Relaxed structures from a DFT study of interstitial H at the extrinsic stacking fault on (111) in Si (Fd-3m)

They can include metastable forms, forms that only their symmetry keeps from distorting, and reference structures, such as a clean host or a free molecule. Many lattices were held, and may come from another functional. Learned potentials proposed many of the starting structures, and made any amorphous part.

A periodic cell with the fault and a point defect at one site (1 H and 240 Si atoms, charge +1), relaxed in r2SCAN:
241
Lattice="11.54 -6.6626 0 0 13.3252 0 0 0 31.4439" pbc="T T T"
Si 5.771 -3.331 2.34
Si 9.618 -3.331 2.34
Si 0.001 0 2.34
Si 3.847 0.001 2.34
Si 7.694 0.001 2.34
Si 1.924 3.331 2.339
Si 5.771 3.332 2.34
Si 9.618 3.332 2.34
Si 0.001 6.663 2.34
Si 3.848 6.663 2.34
Si 7.695 6.663 2.34
Si 1.924 9.995 2.34
Si 7.694 -4.441 3.121
Si 1.925 -1.11 3.121
Si 5.771 -1.109 3.12
Si 9.618 -1.11 3.12
Si 0.001 2.221 3.121
Si 3.848 2.222 3.121
Si 7.695 2.222 3.12
Si 1.925 5.552 3.12
Si 5.772 5.553 3.12
Si 9.618 5.553 3.121
Si 0.001 8.884 3.121
Si 3.847 8.884 3.12
Si 7.693 -4.441 5.475
Si 1.925 -1.11 5.475
Si 5.77 -1.109 5.473
Si 9.617 -1.111 5.473
Si 0.001 2.222 5.475
Si 3.849 2.222 5.475
Si 7.696 2.221 5.473
Si 1.925 5.551 5.473
Si 5.772 5.553 5.473
Si 9.618 5.552 5.475
Si 0.001 8.882 5.475
Si 3.847 8.884 5.473
Si 9.617 -5.551 6.255
Si 3.848 -2.221 6.255
Si 7.693 -2.219 6.255
Si 1.925 1.111 6.255
Si 5.773 1.112 6.255
Si 9.618 1.109 6.255
Si 0.001 4.443 6.255
Si 3.85 4.443 6.255
Si 7.694 4.442 6.256
Si 1.925 7.771 6.255
Si 5.769 7.774 6.255
Si 0.001 11.104 6.255
Si 9.615 -5.55 8.608
Si 3.849 -2.221 8.609
Si 7.691 -2.218 8.608
Si 1.928 1.112 8.608
Si 5.776 1.113 8.608
Si 9.618 1.106 8.608
Si 0.001 4.443 8.609
Si 3.852 4.444 8.608
Si 7.694 4.441 8.609
Si 1.925 7.768 8.608
Si 5.767 7.775 8.608
Si 0.001 11.101 8.608
Si 5.771 -3.331 9.395
Si 9.614 -3.328 9.385
Si 0.001 0 9.382
Si 3.853 0.002 9.384
Si 7.695 0 9.396
Si 1.929 3.335 9.385
Si 5.772 3.332 9.395
Si 9.617 3.327 9.385
Si 0.001 6.662 9.395
Si 3.848 6.663 9.396
Si 7.69 6.664 9.385
Si 1.926 9.989 9.384
Si 5.769 -3.33 11.749
Si 9.607 -3.322 11.735
Si 0.001 0 11.734
Si 3.861 0.005 11.734
Si 1.936 3.34 11.735
Si 5.773 3.332 11.749
Si 9.616 3.317 11.735
Si 0.001 6.66 11.749
Si 7.681 6.668 11.735
Si 1.927 9.979 11.734
Si 7.694 0 11.751
Si 3.848 6.663 11.751
Si 7.694 -4.441 12.534
Si 1.94 -1.119 12.491
Si 5.773 -1.111 12.54
Si 9.617 -1.109 12.54
Si 0.001 2.238 12.491
Si 3.849 2.221 12.534
Si 7.693 2.219 12.54
Si 9.603 5.544 12.491
Si 1.925 5.554 12.54
Si 5.77 5.552 12.54
Si 0.002 8.882 12.534
Si 3.849 8.882 12.54
Si 7.687 -4.437 14.908
Si 1.986 -1.146 14.861
Si 5.773 -1.11 14.915
Si 9.616 -1.109 14.915
Si 3.856 2.225 14.908
Si 7.694 2.219 14.916
Si 0.001 2.292 14.861
Si 9.557 5.517 14.862
Si 1.926 5.554 14.915
Si 5.769 5.553 14.915
Si 0.001 8.875 14.908
Si 3.849 8.882 14.915
Si 0.001 0 15.303
Si 5.767 -3.329 15.709
Si 9.603 -3.33 15.708
Si 3.855 0.012 15.708
Si 7.694 0 15.71
Si 1.939 3.332 15.708
Si 5.775 3.334 15.709
Si 9.624 3.318 15.708
Si 0.001 6.657 15.709
Si 3.848 6.663 15.71
Si 7.686 6.675 15.708
Si 1.918 9.981 15.708
H 0.007 0.005 16.884
Si 5.776 -3.334 18.06
Si 9.625 -3.318 18.062
Si 3.856 -0.011 18.062
Si 7.695 0 18.06
Si 1.918 3.344 18.062
Si 5.767 3.329 18.06
Si 9.604 3.331 18.062
Si 0.001 6.668 18.06
Si 3.848 6.663 18.06
Si 7.687 6.651 18.062
Si 1.939 9.994 18.062
Si 0.001 0.001 18.466
Si 9.556 -5.517 18.908
Si 3.856 -2.225 18.861
Si 7.694 -2.219 18.854
Si 1.986 1.146 18.909
Si 5.773 1.11 18.854
Si 9.616 1.109 18.854
Si 3.848 4.444 18.854
Si 7.687 4.438 18.861
Si 0.001 4.451 18.862
Si 1.926 7.772 18.854
Si 5.769 7.773 18.854
Si 0.001 11.034 18.908
Si 3.849 -2.221 21.235
Si 7.693 -2.219 21.229
Si 5.773 1.111 21.229
Si 9.617 1.109 21.229
Si 0.001 4.444 21.235
Si 3.85 4.444 21.229
Si 7.694 4.441 21.235
Si 1.925 7.772 21.229
Si 5.769 7.774 21.229
Si 9.603 -5.543 21.279
Si 1.94 1.12 21.279
Si 0.002 11.088 21.278
Si 5.774 -3.332 22.02
Si 9.616 -3.316 22.035
Si 0.002 0.001 22.035
Si 3.862 -0.005 22.035
Si 7.695 0 22.019
Si 1.927 3.347 22.035
Si 5.77 3.331 22.02
Si 9.607 3.323 22.034
Si 0.002 6.665 22.02
Si 3.848 6.663 22.019
Si 7.682 6.658 22.034
Si 1.936 9.986 22.034
Si 5.772 -3.331 24.374
Si 9.617 -3.326 24.384
Si 0.001 0 24.387
Si 3.853 -0.001 24.385
Si 7.695 0 24.373
Si 1.926 3.337 24.385
Si 5.771 3.331 24.374
Si 9.614 3.328 24.384
Si 0.001 6.664 24.374
Si 3.848 6.663 24.373
Si 7.69 6.661 24.384
Si 1.928 9.991 24.384
Si 7.694 -4.441 25.16
Si 1.928 -1.112 25.161
Si 5.776 -1.112 25.161
Si 9.618 -1.106 25.161
Si 0.002 2.225 25.161
Si 3.849 2.222 25.16
Si 7.691 2.219 25.161
Si 1.925 5.557 25.161
Si 5.767 5.55 25.161
Si 9.615 5.551 25.161
Si 0.001 8.883 25.16
Si 3.852 8.881 25.161
Si 7.694 -4.441 27.513
Si 1.925 -1.111 27.514
Si 5.773 -1.111 27.514
Si 9.618 -1.108 27.514
Si 0.001 2.222 27.514
Si 3.848 2.221 27.513
Si 7.693 2.22 27.514
Si 1.925 5.555 27.514
Si 5.769 5.552 27.514
Si 9.617 5.552 27.514
Si 0.001 8.883 27.513
Si 3.85 8.883 27.514
Si 9.618 -5.552 28.294
Si 3.849 -2.221 28.295
Si 7.696 -2.221 28.296
Si 1.925 1.111 28.294
Si 5.771 1.11 28.296
Si 9.618 1.112 28.296
Si 0.001 4.443 28.294
Si 3.847 4.442 28.296
Si 7.694 4.442 28.295
Si 1.925 7.775 28.296
Si 5.772 7.772 28.296
Si 0.001 11.104 28.294
Si 9.618 -5.552 30.648
Si 3.848 -2.221 30.648
Si 7.695 -2.221 30.649
Si 1.924 1.111 30.648
Si 5.771 1.111 30.649
Si 9.618 1.112 30.649
Si 0.001 4.443 30.648
Si 3.847 4.442 30.649
Si 7.694 4.442 30.648
Si 1.924 7.774 30.649
Si 5.771 7.773 30.649
Si 0.001 11.105 30.648
Si 5.771 -3.331 31.43
Si 9.618 -3.331 31.43
Si 0.001 0 31.43
Si 3.848 0 31.43
Si 7.695 0.001 31.43
Si 1.924 3.332 31.43
Si 5.771 3.332 31.43
Si 9.618 3.332 31.43
Si 0.001 6.663 31.43
Si 3.848 6.663 31.43
Si 7.695 6.663 31.43
Si 1.925 9.995 31.43

A periodic cell with the fault and a point defect at one site (1 H and 240 Si atoms, charge +1), relaxed in r2SCAN:
241
Lattice="11.54 -6.6626 0 0 13.3252 0 0 0 31.4439" pbc="T T T"
Si 11.534 -6.657 2.341
Si 5.763 -3.324 2.34
Si 9.611 -3.325 2.341
Si 3.841 0.006 2.341
Si 7.687 0.006 2.342
Si 11.534 0.005 2.341
Si 1.918 3.336 2.34
Si 5.764 3.337 2.342
Si 9.609 3.336 2.342
Si 3.841 6.669 2.341
Si 7.687 6.669 2.34
Si 1.917 10 2.341
Si 7.686 -4.435 3.121
Si 11.535 -4.437 3.123
Si 1.918 -1.105 3.124
Si 5.764 -1.104 3.124
Si 9.611 -1.105 3.124
Si 3.841 2.227 3.124
Si 7.686 2.226 3.126
Si 11.533 2.226 3.122
Si 1.918 5.556 3.121
Si 5.764 5.558 3.123
Si 9.61 5.558 3.121
Si 3.841 8.89 3.124
Si 7.683 -4.435 5.474
Si 11.533 -4.438 5.478
Si 1.916 -1.105 5.478
Si 5.762 -1.105 5.479
Si 9.61 -1.106 5.478
Si 3.839 2.225 5.479
Si 7.683 2.224 5.482
Si 11.532 2.224 5.475
Si 1.916 5.554 5.474
Si 5.763 5.558 5.478
Si 9.607 5.557 5.475
Si 3.839 8.889 5.478
Si 9.605 -5.546 6.252
Si 3.839 -2.214 6.262
Si 7.686 -2.215 6.261
Si 11.533 -2.217 6.26
Si 1.917 1.115 6.262
Si 5.759 1.113 6.267
Si 9.609 1.115 6.26
Si 3.84 4.446 6.26
Si 7.685 4.446 6.26
Si 11.531 4.446 6.255
Si 1.916 7.774 6.253
Si 5.762 7.779 6.26
Si 7.686 -2.216 8.615
Si 11.532 -2.219 8.615
Si 1.914 1.115 8.618
Si 5.758 1.112 8.625
Si 9.608 1.114 8.614
Si 3.84 4.446 8.615
Si 7.685 4.446 8.614
Si 11.528 4.443 8.608
Si 1.914 7.767 8.604
Si 5.76 7.778 8.615
Si 9.599 7.781 8.604
Si 3.839 11.107 8.618
Si 5.764 -3.326 9.4
Si 9.608 -3.328 9.397
Si 3.831 0 9.414
Si 7.686 0.004 9.399
Si 11.531 0.001 9.396
Si 1.917 3.336 9.4
Si 5.762 3.336 9.398
Si 9.607 3.334 9.396
Si 3.838 6.666 9.397
Si 7.682 6.667 9.396
Si 11.521 6.669 9.377
Si 1.913 9.987 9.376
Si 11.529 -0.005 11.748
Si 9.609 3.334 11.749
Si 3.837 6.665 11.75
Si 7.677 6.668 11.748
Si 11.501 6.676 11.724
Si 1.909 9.965 11.723
Si 5.767 -3.328 11.754
Si 9.607 -3.329 11.75
Si 3.835 0.002 11.779
Si 7.69 0.008 11.751
Si 1.917 3.339 11.754
Si 5.768 3.337 11.751
Si 7.688 -4.44 12.544
Si 11.534 -4.437 12.534
Si 5.77 -1.105 12.541
Si 9.609 -1.111 12.543
Si 3.844 2.23 12.541
Si 7.689 2.227 12.543
Si 11.526 2.213 12.536
Si 1.915 5.558 12.544
Si 5.759 5.558 12.542
Si 9.596 5.555 12.536
Si 3.842 8.888 12.535
Si 1.875 12.195 12.461
Si 1.598 12.034 14.792
Si 7.696 -4.429 14.917
Si 5.859 -1.125 14.911
Si 9.638 -1.114 14.915
Si 0.001 2.233 14.906
Si 7.699 2.232 14.916
Si 11.513 2.196 14.911
Si 3.874 2.317 14.911
Si 1.928 5.559 14.917
Si 5.77 5.585 14.914
Si 9.572 5.552 14.911
Si 3.853 8.889 14.906
H 2.889 -0.518 15.274
Si 5.771 -3.333 15.727
Si 9.619 -3.326 15.716
Si 7.745 0.018 15.725
Si 1.916 3.343 15.726
Si 9.615 3.337 15.717
Si 5.806 3.38 15.725
Si 0.006 6.651 15.72
Si 3.845 6.672 15.716
Si 7.678 6.686 15.72
Si 11.459 6.691 15.731
Si 1.905 9.921 15.732
Si 4.185 0.203 15.847
Si 5.783 -3.326 18.074
Si 9.625 -3.321 18.068
Si 0.002 0.002 18.08
Si 3.872 0.022 18.147
Si 7.71 0.008 18.076
Si 9.616 3.339 18.068
Si 1.927 3.35 18.073
Si 5.779 3.354 18.076
Si 0.008 6.673 18.07
Si 3.854 6.676 18.067
Si 7.7 6.675 18.07
Si 1.921 10.006 18.081
Si 9.621 -5.538 18.862
Si 3.858 -2.224 18.858
Si 7.703 -2.212 18.861
Si 1.919 1.132 18.858
Si 5.808 1.141 18.887
Si 9.629 1.121 18.863
Si 11.536 4.446 18.864
Si 0.003 4.455 18.862
Si 3.852 4.457 18.861
Si 7.702 4.458 18.863
Si 1.931 7.781 18.862
Si 5.776 7.78 18.862
Si 9.62 -5.541 21.235
Si 3.85 -2.212 21.235
Si 7.698 -2.212 21.234
Si 1.926 1.121 21.235
Si 9.624 1.121 21.236
Si 0.003 4.452 21.235
Si 3.85 4.453 21.234
Si 7.7 4.454 21.236
Si 1.928 7.782 21.235
Si 5.774 7.782 21.235
Si 0.003 11.113 21.237
Si 5.783 1.126 21.256
Si 5.775 -3.322 22.02
Si 9.621 -3.321 22.022
Si 0.003 0.009 22.021
Si 3.852 0.011 22.02
Si 7.705 0.007 22.027
Si 1.927 3.342 22.02
Si 5.775 3.349 22.027
Si 9.62 3.341 22.024
Si 0.006 6.672 22.023
Si 3.851 6.673 22.022
Si 7.698 6.674 22.023
Si 1.927 10.003 22.021
Si 5.771 -3.322 24.374
Si 9.618 -3.323 24.375
Si 0.001 0.008 24.374
Si 3.848 0.009 24.374
Si 7.697 0.007 24.379
Si 1.924 3.339 24.374
Si 5.772 3.342 24.379
Si 9.618 3.34 24.376
Si 0.002 6.671 24.375
Si 3.848 6.671 24.375
Si 7.695 6.672 24.375
Si 1.925 10.003 24.374
Si 7.694 -4.433 25.156
Si 1.924 -1.102 25.156
Si 5.771 -1.102 25.156
Si 9.62 -1.103 25.159
Si 0.001 2.229 25.156
Si 3.848 2.23 25.156
Si 7.695 2.23 25.157
Si 1.925 5.56 25.157
Si 5.772 5.562 25.159
Si 9.618 5.561 25.156
Si 0.002 8.892 25.157
Si 3.848 8.892 25.156
Si 7.692 -4.433 27.511
Si 11.539 -4.434 27.511
Si 1.922 -1.103 27.51
Si 5.768 -1.102 27.511
Si 9.616 -1.103 27.512
Si 3.845 2.228 27.511
Si 7.692 2.229 27.512
Si 1.922 5.56 27.511
Si 5.769 5.561 27.512
Si 9.615 5.56 27.511
Si -0.001 8.891 27.511
Si 3.845 8.892 27.511
Si 9.615 -5.544 28.293
Si 3.845 -2.213 28.293
Si 7.692 -2.213 28.293
Si 1.922 1.118 28.293
Si 5.768 1.118 28.293
Si 9.615 1.118 28.294
Si -0.001 4.449 28.294
Si 3.845 4.449 28.293
Si 7.692 4.45 28.293
Si 11.538 4.45 28.293
Si 1.922 7.781 28.293
Si 5.768 7.782 28.294
Si 9.613 -5.545 30.648
Si 3.842 -2.214 30.648
Si 7.689 -2.214 30.648
Si 11.537 -2.215 30.648
Si 1.92 1.117 30.647
Si 5.766 1.117 30.648
Si 9.613 1.117 30.648
Si 3.843 4.449 30.648
Si 7.689 4.449 30.648
Si 11.536 4.448 30.648
Si 1.919 7.78 30.648
Si 5.766 7.781 30.648
Si 11.536 -6.656 31.43
Si 5.765 -3.324 31.43
Si 9.613 -3.324 31.431
Si 3.843 0.007 31.431
Si 7.689 0.007 31.431
Si 11.536 0.006 31.43
Si 1.92 3.337 31.43
Si 5.766 3.338 31.431
Si 9.612 3.338 31.431
Si 3.843 6.67 31.431
Si 7.689 6.67 31.43
Si 1.919 10.001 31.431

A periodic cell with the fault and a point defect at one site (1 H and 240 Si atoms, charge +1), relaxed in r2SCAN:
241
Lattice="11.54 -6.6626 0 0 13.3252 0 0 0 31.4439" pbc="T T T"
Si 5.771 -3.333 2.333
Si 9.617 -3.331 2.333
Si 0.002 0 2.331
Si 3.848 -0.001 2.334
Si 7.693 0 2.331
Si 1.924 3.331 2.334
Si 5.771 3.331 2.334
Si 9.618 3.331 2.333
Si 0 6.663 2.333
Si 3.848 6.661 2.331
Si 7.695 6.663 2.333
Si 1.924 9.992 2.333
Si 7.694 -4.442 3.116
Si 1.924 -1.112 3.114
Si 5.771 -1.112 3.114
Si 9.616 -1.11 3.112
Si 0 2.221 3.114
Si 3.848 2.22 3.115
Si 7.695 2.22 3.114
Si 1.924 5.553 3.114
Si 5.772 5.553 3.114
Si 9.62 5.553 3.112
Si 0.001 8.883 3.116
Si 3.848 8.881 3.113
Si 7.694 -4.442 5.471
Si 11.538 -4.442 5.468
Si 5.772 -1.114 5.467
Si 9.612 -1.108 5.465
Si 3.847 2.22 5.469
Si 7.697 2.221 5.468
Si 1.922 5.554 5.467
Si 5.772 5.554 5.467
Si 9.623 5.555 5.464
Si 0.001 8.883 5.471
Si 3.847 8.877 5.466
Si 1.923 12.212 5.468
Si 11.535 -2.218 6.241
Si 1.922 1.109 6.246
Si 5.773 1.108 6.245
Si 3.847 4.444 6.245
Si 7.7 4.445 6.24
Si 3.847 11.098 6.242
Si 9.617 -5.552 6.254
Si 7.694 -2.222 6.254
Si 9.618 1.11 6.254
Si 1.923 7.773 6.254
Si 5.771 7.773 6.254
Si 0.001 11.103 6.254
Si 9.616 -5.552 8.609
Si 7.693 -2.223 8.609
Si 11.523 -2.211 8.591
Si 1.917 1.105 8.599
Si 5.778 1.105 8.599
Si 9.618 1.111 8.609
Si 3.847 4.449 8.598
Si 7.712 4.452 8.589
Si 1.922 7.773 8.609
Si 5.772 7.773 8.609
Si 0.001 11.102 8.609
Si 3.847 11.085 8.592
Si 1.909 3.339 9.348
Si 5.787 3.34 9.344
Si 5.772 -3.333 9.396
Si 9.616 -3.333 9.396
Si 3.847 -0.016 9.352
Si 7.698 -0.003 9.392
Si 9.619 3.33 9.396
Si 0.001 6.664 9.396
Si 3.848 6.666 9.393
Si 7.694 6.664 9.396
Si 11.537 6.66 9.392
Si 1.923 9.992 9.396
Si 3.847 -0.072 11.705
Si 7.7 -0.005 11.745
Si 1.862 3.365 11.701
Si 5.832 3.365 11.695
Si 3.847 6.669 11.746
Si 11.533 6.657 11.745
Si 9.614 -3.332 11.751
Si 11.537 0 11.751
Si 9.619 3.331 11.751
Si 7.696 6.662 11.751
Si 1.923 9.989 11.751
Si 5.771 9.988 11.751
Si 3.847 2.22 12.143
Si 11.531 -4.454 12.545
Si 5.786 -1.116 12.545
Si 9.62 -1.114 12.546
Si 7.702 2.209 12.545
Si 9.614 5.549 12.546
Si 1.928 5.564 12.544
Si 5.766 5.562 12.545
Si 0 8.882 12.546
Si 3.847 8.885 12.546
Si 7.694 8.881 12.546
Si 1.909 12.209 12.545
H 3.889 2.283 13.733
Si 11.53 -4.453 14.921
Si 5.786 -1.116 14.92
Si 9.62 -1.114 14.92
Si 7.702 2.21 14.921
Si 9.614 5.549 14.919
Si 1.928 5.564 14.92
Si 5.766 5.562 14.921
Si 0 8.882 14.92
Si 3.847 8.885 14.919
Si 7.694 8.881 14.92
Si 1.909 12.209 14.92
Si 3.848 2.22 15.322
Si 9.614 -3.332 15.715
Si 7.701 -0.005 15.72
Si 11.538 0 15.715
Si 9.62 3.331 15.715
Si 3.847 6.669 15.72
Si 7.696 6.662 15.715
Si 11.533 6.657 15.72
Si 1.923 9.988 15.715
Si 5.771 9.989 15.715
Si 3.847 -0.072 15.758
Si 1.862 3.365 15.763
Si 5.832 3.365 15.77
Si 5.772 -3.333 18.068
Si 9.616 -3.332 18.068
Si 3.848 -0.016 18.109
Si 7.698 -0.003 18.071
Si 1.909 3.339 18.113
Si 5.787 3.34 18.117
Si 9.619 3.33 18.068
Si 0.001 6.664 18.068
Si 3.848 6.666 18.071
Si 7.694 6.664 18.068
Si 11.537 6.66 18.071
Si 1.923 9.992 18.067
Si 9.616 -5.551 18.857
Si 7.693 -2.224 18.857
Si 11.524 -2.212 18.876
Si 1.917 1.106 18.866
Si 5.778 1.106 18.867
Si 9.619 1.111 18.857
Si 3.847 4.449 18.868
Si 7.713 4.452 18.878
Si 1.922 7.773 18.857
Si 5.773 7.773 18.857
Si 0.001 11.102 18.857
Si 3.848 11.086 18.874
Si 9.617 -5.552 21.231
Si 7.693 -2.222 21.231
Si 11.536 -2.218 21.245
Si 1.923 1.109 21.239
Si 5.772 1.109 21.239
Si 9.617 1.111 21.231
Si 3.847 4.443 21.24
Si 7.7 4.445 21.246
Si 1.923 7.772 21.231
Si 5.771 7.772 21.231
Si 0.001 11.104 21.231
Si 3.848 11.098 21.243
Si 5.773 -3.334 22.022
Si 9.614 -3.333 22.022
Si 3.848 -0.002 22.021
Si 7.697 -0.002 22.02
Si 1.922 3.332 22.021
Si 5.773 3.332 22.021
Si 9.622 3.33 22.023
Si 0 6.666 22.022
Si 3.847 6.665 22.02
Si 7.695 6.666 22.023
Si 11.539 6.661 22.019
Si 1.922 9.991 22.022
Si 5.772 -3.333 24.374
Si 9.616 -3.333 24.374
Si 0 -0.001 24.372
Si 3.848 -0.001 24.373
Si 7.695 -0.001 24.372
Si 1.924 3.331 24.373
Si 5.771 3.331 24.373
Si 9.619 3.33 24.374
Si 0.001 6.664 24.374
Si 3.847 6.663 24.372
Si 7.694 6.664 24.374
Si 1.923 9.993 24.373
Si 7.694 -4.442 25.157
Si 1.924 -1.111 25.153
Si 5.771 -1.111 25.153
Si 9.618 -1.111 25.153
Si 0 2.22 25.153
Si 3.848 2.22 25.153
Si 7.695 2.22 25.153
Si 1.924 5.552 25.153
Si 5.771 5.552 25.153
Si 9.617 5.552 25.153
Si 0.001 8.883 25.157
Si 3.848 8.884 25.153
Si 7.694 -4.442 27.509
Si 1.924 -1.111 27.507
Si 5.771 -1.111 27.507
Si 9.618 -1.111 27.507
Si 0.001 2.22 27.507
Si 3.848 2.22 27.506
Si 7.694 2.22 27.507
Si 1.925 5.552 27.507
Si 5.771 5.552 27.507
Si 9.618 5.552 27.507
Si 0.001 8.883 27.509
Si 3.848 8.883 27.507
Si 9.618 -5.553 28.288
Si 3.848 -2.221 28.288
Si 7.695 -2.221 28.289
Si 1.925 1.11 28.287
Si 5.771 1.11 28.288
Si 9.618 1.11 28.288
Si 0.001 4.441 28.288
Si 3.848 4.441 28.288
Si 7.694 4.441 28.288
Si 1.925 7.772 28.289
Si 5.771 7.772 28.288
Si 0.001 11.104 28.288
Si 9.618 -5.553 30.642
Si 3.848 -2.221 30.642
Si 7.694 -2.221 30.642
Si 1.925 1.11 30.641
Si 5.771 1.11 30.641
Si 9.618 1.11 30.642
Si 0.001 4.441 30.642
Si 3.848 4.441 30.641
Si 7.695 4.441 30.642
Si 1.925 7.772 30.642
Si 5.771 7.772 30.642
Si 0.002 11.104 30.642
Si 5.771 -3.332 31.424
Si 9.618 -3.332 31.424
Si 0.002 0 31.422
Si 3.848 0 31.424
Si 7.694 0 31.422
Si 1.925 3.331 31.424
Si 5.771 3.331 31.424
Si 9.618 3.331 31.423
Si 0.001 6.662 31.424
Si 3.848 6.661 31.422
Si 7.695 6.662 31.423
Si 1.925 9.993 31.424
